Relaxed structures from a DFT study of As on Si's site at the double Shockley stacking fault (6,2) on (0001) in SiC (P63mc)

They can include metastable forms and reference structures, such as a clean host or a free molecule. Learned potentials proposed many of the starting structures, and made any amorphous part.

A guest at one site (AsC144Si143, charge +1), relaxed in r2SCAN:
288
Lattice="9.233 -5.3307 0 0 10.6614 0 -1.5388 0.8884 30.2153" pbc="T T T"
Si 4.617 -2.666 0.012
Si 7.695 -2.666 0.012
Si 0 0 0.012
Si 3.078 0 0.012
Si 6.156 0 0.012
Si 1.539 2.665 0.012
Si 4.617 2.665 0.012
Si 7.695 2.665 0.012
Si 0 5.33 0.012
Si 3.078 5.33 0.012
Si 6.156 5.33 0.012
Si 1.539 7.996 0.012
C 4.617 -2.666 1.896
C 7.695 -2.666 1.896
C 0 0 1.896
C 3.078 0 1.896
C 6.156 0 1.896
C 1.539 2.665 1.896
C 4.617 2.665 1.896
C 7.695 2.665 1.896
C 0 5.33 1.896
C 3.078 5.33 1.896
C 6.156 5.33 1.896
C 1.539 7.996 1.896
Si 7.695 -4.443 2.529
Si 3.078 -1.777 2.529
Si 6.156 -1.777 2.529
Si 1.539 0.888 2.529
Si 4.617 0.888 2.529
Si 7.695 0.888 2.529
Si 0 3.553 2.529
Si 3.078 3.553 2.529
Si 6.156 3.553 2.529
Si 1.539 6.219 2.529
Si 4.617 6.219 2.529
Si 0 8.884 2.529
C 7.695 -4.443 4.421
C 3.078 -1.777 4.421
C 6.156 -1.777 4.421
C 1.539 0.888 4.421
C 4.617 0.888 4.421
C 7.695 0.888 4.421
C 0 3.553 4.421
C 3.078 3.553 4.421
C 6.156 3.553 4.421
C 1.539 6.219 4.421
C 4.617 6.219 4.421
C 0 8.884 4.421
Si 4.617 -2.666 5.045
Si 7.695 -2.666 5.045
Si 0 0 5.045
Si 3.078 0 5.045
Si 6.156 0 5.045
Si 1.539 2.665 5.045
Si 4.617 2.665 5.045
Si 7.695 2.665 5.045
Si 0 5.33 5.045
Si 3.078 5.33 5.045
Si 6.156 5.33 5.045
Si 1.539 7.996 5.045
C 4.617 -2.666 6.932
C 7.695 -2.666 6.932
C 0 0 6.932
C 3.078 0 6.932
C 6.156 0 6.932
C 1.539 2.665 6.932
C 4.617 2.665 6.932
C 7.695 2.665 6.932
C 0 5.33 6.932
C 3.078 5.33 6.932
C 6.156 5.33 6.932
C 1.539 7.996 6.932
Si 6.156 -3.554 7.562
Si 1.539 -0.889 7.562
Si 4.617 -0.889 7.562
Si 7.695 -0.889 7.562
Si 0 1.777 7.562
Si 3.078 1.777 7.562
Si 6.156 1.777 7.562
Si 1.539 4.442 7.562
Si 4.617 4.442 7.562
Si 7.695 4.442 7.562
Si 0 7.107 7.562
Si 3.078 7.107 7.562
C 6.156 -3.554 9.457
C 1.539 -0.889 9.457
C 4.617 -0.889 9.457
C 7.695 -0.889 9.457
C 0 1.777 9.457
C 3.078 1.777 9.457
C 6.156 1.777 9.457
C 1.539 4.442 9.457
C 4.617 4.442 9.457
C 7.694 4.442 9.457
C 0 7.107 9.457
C 3.078 7.107 9.457
Si 4.617 -2.666 10.077
Si 7.695 -2.666 10.077
Si 0 0 10.077
Si 3.078 0 10.077
Si 6.156 0 10.077
Si 1.539 2.665 10.077
Si 4.617 2.665 10.077
Si 7.694 2.665 10.077
Si 0 5.331 10.077
Si 3.078 5.331 10.077
Si 6.156 5.33 10.077
Si 1.539 7.996 10.077
C 4.617 -2.666 11.97
C 7.695 -2.666 11.97
C 0 0 11.97
C 3.078 0 11.97
C 6.156 0 11.97
C 1.539 2.665 11.97
C 4.617 2.665 11.97
C 7.694 2.665 11.97
C 0 5.331 11.97
C 3.078 5.331 11.97
C 6.156 5.33 11.97
C 1.539 7.996 11.97
Si 7.694 -4.442 12.59
Si 3.078 -1.777 12.59
Si 6.156 -1.777 12.59
Si 1.539 0.888 12.589
Si 4.617 0.888 12.59
Si 7.695 0.888 12.591
Si 0 3.554 12.59
Si 3.078 3.554 12.59
Si 6.156 3.554 12.59
Si 1.539 6.219 12.59
Si 4.617 6.219 12.591
Si 0 8.884 12.59
C 7.694 -4.443 14.485
C 3.079 -1.777 14.485
C 6.156 -1.777 14.486
C 1.539 0.888 14.485
C 4.617 0.888 14.485
C 7.695 0.888 14.486
C 0 3.554 14.485
C 3.078 3.554 14.485
C 6.155 3.553 14.486
C 1.539 6.22 14.486
C 4.617 6.219 14.486
C 0 8.884 14.485
Si 6.155 -3.554 15.105
Si 4.618 -0.89 15.102
Si 7.694 -0.888 15.105
Si -0.001 1.777 15.1
Si 3.079 1.777 15.1
Si 6.156 1.777 15.105
Si 1.539 4.444 15.102
Si 4.617 4.443 15.106
Si 7.693 4.441 15.102
Si 0 7.107 15.105
Si 3.078 7.107 15.105
Si 1.539 9.772 15.1
C 6.156 -3.554 17.002
C 1.539 -0.889 17
C 4.62 -0.89 17.001
C 7.695 -0.889 17.002
C 0 1.777 17
C 3.079 1.777 17
C 6.156 1.777 17.002
C 1.539 4.446 17.001
C 4.617 4.442 17.002
C 7.692 4.44 17.001
C 0 7.108 17.002
C 3.078 7.108 17.002
Si 7.691 -2.663 17.623
Si 3.083 -0.003 17.595
Si 6.158 0.001 17.623
Si 1.539 2.671 17.595
Si 4.62 2.667 17.623
Si 7.694 2.663 17.623
Si -0.002 5.332 17.623
Si 3.08 5.332 17.623
Si 6.154 5.332 17.623
Si 1.539 7.992 17.623
Si 4.617 7.993 17.623
Si -0.004 10.658 17.595
C 4.619 -2.666 19.516
C 7.693 -2.665 19.518
C 3.111 -0.019 19.504
C 6.158 -0.002 19.516
C 1.539 2.703 19.504
C 4.618 2.666 19.518
C 7.692 2.664 19.516
C 0.001 5.333 19.516
C 3.078 5.333 19.516
C 6.154 5.329 19.516
C 1.539 7.994 19.518
C -0.033 10.642 19.504
As 1.539 0.888 20.147
Si 7.695 0.888 20.149
Si 4.617 6.219 20.149
Si 6.153 -1.776 20.15
Si 4.644 0.899 20.155
Si -0.023 3.572 20.155
Si 3.101 3.572 20.155
Si 6.158 3.555 20.15
Si 1.539 6.216 20.15
Si 7.667 6.23 20.155
Si -0.004 8.855 20.155
Si 3.082 8.855 20.155
C 7.694 -4.442 22.035
C 3.078 -1.778 22.035
C 6.155 -1.777 22.034
C 4.618 0.888 22.035
C 7.695 0.888 22.034
C 0 3.554 22.035
C 3.079 3.554 22.035
C 6.157 3.554 22.034
C 1.539 6.218 22.034
C 4.617 6.219 22.034
C 0 8.883 22.035
C 1.539 0.888 22.074
Si 6.151 -3.552 22.675
Si 4.619 -0.89 22.675
Si 7.691 -0.886 22.675
Si -0.022 1.79 22.687
Si 3.101 1.79 22.687
Si 6.16 1.779 22.675
Si 1.539 4.444 22.675
Si 4.621 4.445 22.675
Si 7.692 4.441 22.675
Si 0 7.102 22.675
Si 3.079 7.102 22.675
Si 1.539 9.746 22.687
C 6.156 -3.554 24.561
C 1.539 -0.889 24.564
C 4.617 -0.889 24.561
C 7.695 -0.889 24.561
C 0 1.776 24.564
C 3.078 1.776 24.564
C 6.156 1.776 24.561
C 1.539 4.442 24.561
C 4.617 4.442 24.561
C 7.695 4.442 24.561
C 0 7.107 24.561
C 3.078 7.107 24.561
Si 3.081 -1.779 25.195
Si 6.156 -1.778 25.194
Si 1.539 0.888 25.197
Si 4.62 0.887 25.195
Si 7.695 0.888 25.194
Si 0 3.557 25.195
Si 3.078 3.557 25.195
Si 6.155 3.553 25.194
Si 1.539 6.219 25.194
Si 4.617 6.219 25.194
Si 7.692 6.217 25.195
Si -0.002 8.883 25.195
C 7.695 -4.443 27.074
C 3.078 -1.777 27.074
C 6.156 -1.777 27.074
C 1.539 0.888 27.074
C 4.617 0.888 27.074
C 7.695 0.888 27.074
C 0 3.553 27.074
C 3.078 3.553 27.074
C 6.156 3.553 27.074
C 1.539 6.219 27.074
C 4.617 6.219 27.074
C 0 8.884 27.074
Si 4.617 -2.666 27.711
Si 7.694 -2.666 27.711
Si 0 -0.001 27.712
Si 3.079 -0.001 27.712
Si 6.156 -0.001 27.711
Si 1.539 2.666 27.712
Si 4.617 2.665 27.711
Si 7.694 2.665 27.711
Si 0 5.331 27.711
Si 3.078 5.331 27.711
Si 6.155 5.33 27.711
Si 1.539 7.995 27.711
C 4.617 -2.666 29.599
C 7.695 -2.666 29.599
C 0 0 29.599
C 3.078 0 29.599
C 6.156 0 29.599
C 1.539 2.665 29.599
C 4.617 2.665 29.599
C 7.695 2.665 29.599
C 0 5.33 29.599
C 3.078 5.33 29.599
C 6.156 5.33 29.599
C 1.539 7.996 29.599

A guest at one site (AsC144Si143, charge +1), relaxed in r2SCAN:
288
Lattice="9.233 -5.3307 0 0 10.6614 0 -1.5388 0.8884 30.2153" pbc="T T T"
Si 7.691 -2.663 -0.002
Si 6.158 0.002 -0.002
Si 9.231 0.002 -0.002
Si 4.62 2.668 -0.001
Si 7.694 2.664 -0.002
Si 3.08 5.333 -0.002
Si 6.153 5.332 -0.002
Si 1.539 7.993 -0.002
Si 4.617 7.994 -0.002
C 4.619 -2.666 1.891
C 7.694 -2.665 1.893
C 3.111 -0.019 1.877
C 6.157 -0.002 1.891
C 1.539 2.704 1.877
C 4.617 2.666 1.893
C 7.691 2.665 1.891
C 0.001 5.334 1.891
C 3.077 5.334 1.891
C 6.154 5.329 1.891
C 1.539 7.995 1.893
C -0.033 10.642 1.877
Si 6.154 -1.776 2.53
As 1.539 0.888 2.525
Si 4.643 0.899 2.535
Si 7.694 0.889 2.529
Si -0.021 3.572 2.534
Si 3.1 3.572 2.535
Si 6.157 3.555 2.53
Si 1.539 6.217 2.53
Si 4.617 6.219 2.529
Si 7.668 6.229 2.535
Si -0.005 8.856 2.534
Si 3.083 8.856 2.535
C 7.693 -4.442 4.421
C 6.156 -1.777 4.421
C 4.618 0.889 4.421
C 7.694 0.888 4.419
C -0.001 3.554 4.42
C 3.079 3.554 4.421
C 6.155 3.553 4.421
C 1.539 6.219 4.421
C 4.617 6.219 4.42
C 0 8.883 4.421
C 3.078 8.883 4.421
C 1.539 0.888 4.46
Si 4.621 -2.668 5.054
Si 7.692 -2.664 5.056
Si 3.101 -0.014 5.066
Si 6.16 -0.002 5.054
Si 1.539 2.692 5.066
Si 4.619 2.666 5.056
Si 7.691 2.662 5.054
Si 0 5.335 5.054
Si 3.079 5.335 5.054
Si 6.151 5.329 5.054
Si 1.539 7.993 5.056
Si -0.023 10.647 5.066
C 4.617 -2.666 6.934
C 7.694 -2.666 6.935
C 0.001 0 6.937
C 3.078 0 6.937
C 6.156 0 6.934
C 1.539 2.664 6.937
C 4.617 2.665 6.935
C 7.695 2.665 6.934
C 0 5.33 6.934
C 3.078 5.33 6.934
C 6.156 5.33 6.934
C 1.539 7.995 6.935
Si 6.155 -3.555 7.574
Si 4.62 -0.891 7.576
Si 7.695 -0.888 7.574
Si -0.002 1.778 7.576
Si 3.08 1.778 7.576
Si 6.156 1.776 7.574
Si 1.539 4.445 7.575
Si 4.617 4.442 7.574
Si 7.691 4.44 7.576
Si 0 7.107 7.574
Si 3.079 7.107 7.574
Si 1.539 9.769 7.576
C 6.156 -3.554 9.46
C 1.539 -0.889 9.461
C 4.617 -0.889 9.461
C 7.695 -0.889 9.46
C 0.001 1.777 9.46
C 3.078 1.776 9.461
C 6.156 1.777 9.46
C 1.539 4.442 9.461
C 4.617 4.442 9.46
C 7.695 4.442 9.461
C 0 7.107 9.46
C 3.078 7.107 9.46
Si 4.617 -2.666 10.092
Si 7.694 -2.665 10.092
Si 0 0 10.092
Si 3.078 0 10.092
Si 6.156 0 10.092
Si 1.539 2.665 10.092
Si 4.617 2.665 10.092
Si 7.695 2.665 10.092
Si 0 5.33 10.091
Si 3.078 5.33 10.092
Si 6.156 5.331 10.092
Si 1.539 7.995 10.092
C 4.617 -2.665 11.974
C 7.695 -2.665 11.974
C 0 0 11.974
C 3.078 0 11.974
C 6.156 0 11.974
C 1.539 2.665 11.974
C 4.617 2.665 11.974
C 7.695 2.665 11.974
C 0 5.331 11.974
C 3.078 5.331 11.974
C 6.156 5.331 11.974
C 1.539 7.996 11.973
Si 7.694 -4.442 12.604
Si 3.078 -1.777 12.604
Si 6.156 -1.777 12.604
Si 1.539 0.888 12.604
Si 4.617 0.888 12.604
Si 7.695 0.888 12.604
Si 0 3.554 12.604
Si 3.078 3.554 12.604
Si 6.156 3.554 12.604
Si 1.539 6.219 12.604
Si 4.617 6.219 12.604
Si 0 8.884 12.604
C 7.694 -4.442 14.489
C 3.078 -1.777 14.489
C 6.156 -1.777 14.489
C 1.539 0.889 14.489
C 4.617 0.889 14.489
C 7.694 0.889 14.489
C 0 3.554 14.489
C 3.078 3.554 14.489
C 6.156 3.554 14.489
C 1.539 6.219 14.489
C 4.617 6.219 14.489
C 0 8.885 14.489
Si 6.156 -3.553 15.117
Si 1.539 -0.888 15.117
Si 4.617 -0.888 15.117
Si 7.694 -0.888 15.117
Si 0 1.777 15.117
Si 3.078 1.777 15.117
Si 6.156 1.777 15.117
Si 1.539 4.443 15.117
Si 4.617 4.443 15.117
Si 7.694 4.443 15.117
Si 0 7.108 15.117
Si 3.078 7.108 15.117
C 6.155 -3.553 17.004
C 1.539 -0.888 17.004
C 4.617 -0.888 17.004
C 7.694 -0.888 17.004
C 0 1.778 17.004
C 3.078 1.778 17.004
C 6.155 1.778 17.004
C 1.539 4.443 17.004
C 4.617 4.443 17.004
C 7.694 4.443 17.004
C 0 7.108 17.004
C 3.078 7.108 17.004
Si 4.617 -2.665 17.63
Si 7.694 -2.665 17.63
Si 0 0.001 17.63
Si 3.078 0.001 17.63
Si 6.155 0.001 17.63
Si 1.539 2.666 17.63
Si 4.617 2.666 17.63
Si 7.694 2.666 17.63
Si 0 5.331 17.63
Si 3.078 5.331 17.63
Si 6.155 5.331 17.63
Si 1.539 7.997 17.63
C 4.616 -2.664 19.519
C 7.694 -2.664 19.519
C 0 0.001 19.519
C 3.078 0.001 19.519
C 6.155 0.001 19.519
C 1.539 2.666 19.519
C 4.616 2.666 19.519
C 7.694 2.666 19.519
C 0 5.332 19.519
C 3.078 5.332 19.519
C 6.155 5.332 19.519
C 1.539 7.997 19.519
Si 7.694 -4.441 20.143
Si 3.078 -1.776 20.143
Si 6.155 -1.776 20.143
Si 1.539 0.89 20.143
Si 4.616 0.89 20.143
Si 7.694 0.89 20.143
Si 0 3.555 20.143
Si 3.078 3.555 20.143
Si 6.155 3.555 20.143
Si 1.539 6.22 20.143
Si 4.616 6.22 20.143
Si 0 8.886 20.143
C 7.694 -4.441 22.033
C 3.078 -1.776 22.033
C 6.155 -1.776 22.033
C 1.539 0.89 22.033
C 4.616 0.89 22.033
C 7.694 0.89 22.033
C 0 3.555 22.033
C 3.078 3.555 22.033
C 6.155 3.555 22.033
C 1.539 6.22 22.033
C 4.616 6.22 22.033
C 0 8.886 22.033
Si 6.155 -3.552 22.66
Si 1.539 -0.887 22.66
Si 4.616 -0.887 22.66
Si 7.694 -0.887 22.66
Si 0 1.778 22.66
Si 3.078 1.778 22.66
Si 6.155 1.778 22.66
Si 1.539 4.444 22.66
Si 4.616 4.444 22.66
Si 7.694 4.443 22.66
Si 0 7.109 22.66
Si 3.077 7.109 22.66
C 6.155 -3.552 24.558
C 1.539 -0.887 24.558
C 4.616 -0.887 24.558
C 7.694 -0.887 24.558
C 0 1.778 24.558
C 3.078 1.778 24.558
C 6.155 1.778 24.558
C 1.539 4.444 24.558
C 4.616 4.444 24.558
C 7.694 4.443 24.558
C 0 7.109 24.558
C 3.077 7.109 24.558
Si 7.694 -4.441 25.174
Si 3.078 -1.776 25.175
Si 6.155 -1.775 25.175
Si 1.539 0.89 25.174
Si 4.617 0.89 25.175
Si 7.694 0.89 25.175
Si 0 3.555 25.174
Si 3.078 3.555 25.175
Si 6.155 3.555 25.175
Si 1.539 6.221 25.175
Si 4.616 6.22 25.175
Si 0 8.885 25.175
C 7.693 -4.441 27.07
C 3.078 -1.776 27.07
C 6.155 -1.775 27.069
C 1.539 0.889 27.07
C 4.617 0.89 27.069
C 7.694 0.89 27.069
C 0 3.556 27.069
C 3.078 3.555 27.069
C 6.155 3.554 27.07
C 1.539 6.221 27.069
C 4.616 6.22 27.07
C 0 8.885 27.069
Si 4.616 -2.664 27.695
Si 7.693 -2.663 27.689
Si 0 0 27.689
Si 3.08 0 27.691
Si 6.155 0.001 27.694
Si 1.54 2.667 27.689
Si 4.616 2.666 27.695
Si 7.694 2.667 27.694
Si 0 5.334 27.691
Si 3.077 5.332 27.695
Si 6.153 5.331 27.691
Si 1.539 7.997 27.694
C 4.617 -2.665 29.595
C 7.693 -2.664 29.593
C 0 0 29.593
C 3.081 -0.001 29.594
C 6.156 0.001 29.595
C 1.54 2.667 29.593
C 4.616 2.666 29.595
C 7.694 2.666 29.595
C 0 5.335 29.594
C 3.077 5.331 29.595
C 6.152 5.33 29.594
C 1.539 7.997 29.595
Si 1.544 0.886 30.184
Si 0 3.56 30.184
Si 7.689 6.217 30.184

A guest at one site (AsC144Si143, charge +1), relaxed in r2SCAN:
288
Lattice="9.233 -5.3307 0 0 10.6614 0 -1.5388 0.8884 30.2153" pbc="T T T"
Si 4.615 -2.663 0.01
Si 7.672 -2.647 0.015
As 0.001 0 0.013
Si 3.105 0.011 0.016
Si 6.156 0 0.008
Si 7.691 2.637 0.015
Si 1.562 2.683 0.015
Si 4.619 2.667 0.01
Si 0 5.328 0.01
Si 3.078 5.331 0.008
Si 6.129 5.342 0.015
Si 1.543 7.968 0.015
C 4.616 -2.665 1.894
C 7.694 -2.664 1.895
C 0.001 0 1.936
C 3.079 0.001 1.895
C 6.156 0 1.893
C 1.54 2.666 1.895
C 4.618 2.666 1.894
C 7.694 2.665 1.895
C 0 5.33 1.894
C 3.078 5.331 1.893
C 6.155 5.331 1.895
C 1.54 7.995 1.895
Si 7.672 -4.429 2.549
Si 3.08 -1.778 2.536
Si 6.152 -1.774 2.536
Si 1.563 0.902 2.549
Si 4.622 0.891 2.536
Si 7.694 0.884 2.536
Si 0 3.557 2.536
Si 3.082 3.557 2.536
Si 6.154 3.553 2.536
Si 1.54 6.214 2.536
Si 4.612 6.221 2.536
Si 0.001 8.858 2.549
C 7.695 -4.442 4.425
C 3.078 -1.777 4.422
C 6.156 -1.777 4.422
C 1.539 0.889 4.425
C 4.617 0.889 4.422
C 7.695 0.889 4.422
C 0 3.554 4.422
C 3.078 3.554 4.422
C 6.156 3.554 4.422
C 1.54 6.219 4.422
C 4.617 6.219 4.422
C 0.001 8.884 4.425
Si 4.618 -2.665 5.054
Si 7.695 -2.662 5.056
Si 0.001 0 5.058
Si 3.081 -0.001 5.056
Si 6.156 0 5.055
Si 1.539 2.669 5.056
Si 4.617 2.665 5.055
Si 7.692 2.664 5.056
Si 0 5.331 5.054
Si 3.078 5.331 5.055
Si 6.153 5.329 5.056
Si 1.542 7.994 5.056
C 4.617 -2.665 6.934
C 7.695 -2.665 6.935
C 0 0 6.935
C 3.078 0 6.935
C 6.156 0 6.935
C 1.539 2.666 6.935
C 4.617 2.666 6.934
C 7.695 2.666 6.935
C 0 5.331 6.934
C 3.078 5.331 6.935
C 6.156 5.331 6.935
C 1.539 7.996 6.935
Si 6.155 -3.553 7.572
Si 1.54 -0.888 7.573
Si 4.617 -0.888 7.572
Si 7.695 -0.888 7.572
Si 0 1.778 7.573
Si 3.078 1.777 7.572
Si 6.155 1.777 7.572
Si 1.539 4.443 7.572
Si 4.617 4.442 7.572
Si 7.694 4.442 7.573
Si 0 7.107 7.572
Si 3.079 7.108 7.572
C 6.156 -3.553 9.46
C 1.539 -0.888 9.46
C 4.617 -0.888 9.46
C 7.695 -0.888 9.46
C 0 1.777 9.46
C 3.078 1.777 9.46
C 6.156 1.777 9.46
C 1.539 4.443 9.46
C 4.617 4.443 9.46
C 7.695 4.443 9.46
C 0 7.108 9.46
C 3.078 7.108 9.46
Si 4.617 -2.665 10.089
Si 7.694 -2.665 10.089
Si 0 0 10.089
Si 3.078 0 10.089
Si 6.156 0 10.089
Si 1.539 2.666 10.089
Si 4.617 2.666 10.089
Si 7.695 2.666 10.089
Si 0 5.331 10.089
Si 3.078 5.331 10.089
Si 6.156 5.331 10.089
Si 1.539 7.996 10.089
C 4.617 -2.665 11.973
C 7.694 -2.665 11.973
C 0 0 11.973
C 3.078 0 11.973
C 6.156 0 11.973
C 1.539 2.666 11.973
C 4.617 2.666 11.973
C 7.695 2.666 11.973
C 0 5.331 11.973
C 3.078 5.331 11.973
C 6.156 5.331 11.973
C 1.539 7.996 11.973
Si 7.694 -4.442 12.601
Si 3.078 -1.776 12.601
Si 6.156 -1.776 12.601
Si 1.539 0.889 12.601
Si 4.617 0.889 12.601
Si 7.694 0.889 12.601
Si 0 3.554 12.601
Si 3.078 3.554 12.601
Si 6.156 3.554 12.601
Si 1.539 6.22 12.601
Si 4.617 6.22 12.601
Si 0 8.885 12.601
C 7.694 -4.442 14.488
C 3.078 -1.776 14.488
C 6.156 -1.776 14.488
C 1.539 0.889 14.488
C 4.617 0.889 14.488
C 7.694 0.889 14.488
C 0 3.554 14.488
C 3.078 3.554 14.488
C 6.156 3.554 14.488
C 1.539 6.22 14.488
C 4.617 6.22 14.488
C 0 8.885 14.488
Si 6.156 -3.553 15.114
Si 1.539 -0.888 15.114
Si 4.617 -0.888 15.114
Si 7.694 -0.888 15.114
Si 0 1.777 15.114
Si 3.078 1.777 15.114
Si 6.156 1.777 15.114
Si 1.539 4.443 15.114
Si 4.617 4.443 15.114
Si 7.694 4.443 15.114
Si 0 7.108 15.114
Si 3.078 7.108 15.114
C 6.156 -3.553 17.003
C 1.539 -0.888 17.003
C 4.617 -0.888 17.003
C 7.694 -0.888 17.003
C 0 1.778 17.003
C 3.078 1.778 17.003
C 6.156 1.778 17.003
C 1.539 4.443 17.003
C 4.617 4.443 17.003
C 7.694 4.443 17.003
C 0 7.108 17.003
C 3.078 7.108 17.003
Si 4.617 -2.665 17.627
Si 7.694 -2.665 17.627
Si 0 0.001 17.627
Si 3.078 0.001 17.627
Si 6.156 0.001 17.627
Si 1.539 2.666 17.627
Si 4.617 2.666 17.627
Si 7.694 2.666 17.627
Si 0 5.331 17.627
Si 3.078 5.331 17.627
Si 6.156 5.331 17.627
Si 1.539 7.997 17.627
C 4.617 -2.665 19.518
C 7.694 -2.665 19.518
C 0 0.001 19.518
C 3.078 0.001 19.518
C 6.156 0.001 19.518
C 1.539 2.666 19.518
C 4.617 2.666 19.518
C 7.694 2.666 19.518
C 0 5.331 19.518
C 3.078 5.331 19.518
C 6.156 5.331 19.518
C 1.539 7.997 19.518
Si 7.694 -4.441 20.14
Si 3.078 -1.776 20.139
Si 6.155 -1.776 20.14
Si 1.539 0.889 20.14
Si 4.617 0.889 20.139
Si 7.694 0.889 20.139
Si 0 3.555 20.14
Si 3.078 3.555 20.139
Si 6.156 3.554 20.14
Si 1.539 6.22 20.139
Si 4.617 6.22 20.14
Si 0 8.885 20.14
C 7.694 -4.441 22.033
C 3.078 -1.776 22.032
C 6.155 -1.776 22.032
C 1.539 0.889 22.032
C 4.617 0.889 22.032
C 7.694 0.889 22.032
C 0 3.555 22.032
C 3.078 3.555 22.032
C 6.156 3.554 22.032
C 1.539 6.22 22.032
C 4.617 6.22 22.032
C 0 8.885 22.032
Si 6.155 -3.553 22.657
Si 1.539 -0.888 22.657
Si 4.616 -0.888 22.657
Si 7.694 -0.887 22.657
Si 0 1.778 22.657
Si 3.078 1.778 22.657
Si 6.156 1.777 22.657
Si 1.539 4.443 22.657
Si 4.617 4.443 22.657
Si 7.694 4.443 22.657
Si 0 7.108 22.657
Si 3.078 7.109 22.657
C 6.155 -3.553 24.558
C 1.539 -0.888 24.556
C 4.616 -0.887 24.556
C 7.694 -0.888 24.556
C 0 1.778 24.558
C 3.079 1.778 24.556
C 6.156 1.777 24.556
C 1.54 4.443 24.556
C 4.617 4.443 24.557
C 7.694 4.443 24.558
C 0 7.107 24.556
C 3.077 7.109 24.556
Si 7.694 -4.442 25.169
Si 3.078 -1.776 25.174
Si 6.154 -1.774 25.171
Si 1.541 0.889 25.171
Si 4.617 0.889 25.174
Si 7.694 0.889 25.174
Si 0.002 3.556 25.171
Si 3.078 3.554 25.174
Si 6.155 3.553 25.171
Si 1.539 6.22 25.174
Si 4.615 6.22 25.171
Si 0.001 8.883 25.171
C 7.694 -4.442 27.075
C 3.079 -1.777 27.069
C 6.154 -1.774 27.067
C 1.542 0.889 27.067
C 4.617 0.889 27.068
C 7.695 0.89 27.069
C 0.002 3.556 27.067
C 3.077 3.554 27.069
C 6.155 3.552 27.067
C 1.539 6.22 27.068
C 4.614 6.22 27.067
C 0.001 8.883 27.067
Si 4.616 -2.664 27.695
Si 7.694 -2.656 27.669
Si 0.008 -0.004 27.669
Si 3.081 -0.001 27.694
Si 6.155 0.003 27.694
Si 1.54 2.667 27.695
Si 4.615 2.664 27.694
Si 7.695 2.664 27.695
Si 0.001 5.334 27.694
Si 3.075 5.33 27.694
Si 6.148 5.327 27.669
Si 1.542 7.995 27.694
C 4.616 -2.664 29.595
C 7.695 -2.631 29.584
C 0.03 -0.017 29.584
C 3.079 -0.001 29.593
C 6.156 0.002 29.593
C 1.54 2.666 29.595
C 4.615 2.666 29.593
C 7.695 2.665 29.595
C 0 5.333 29.593
C 3.077 5.33 29.593
C 6.126 5.314 29.584
C 1.541 7.996 29.593
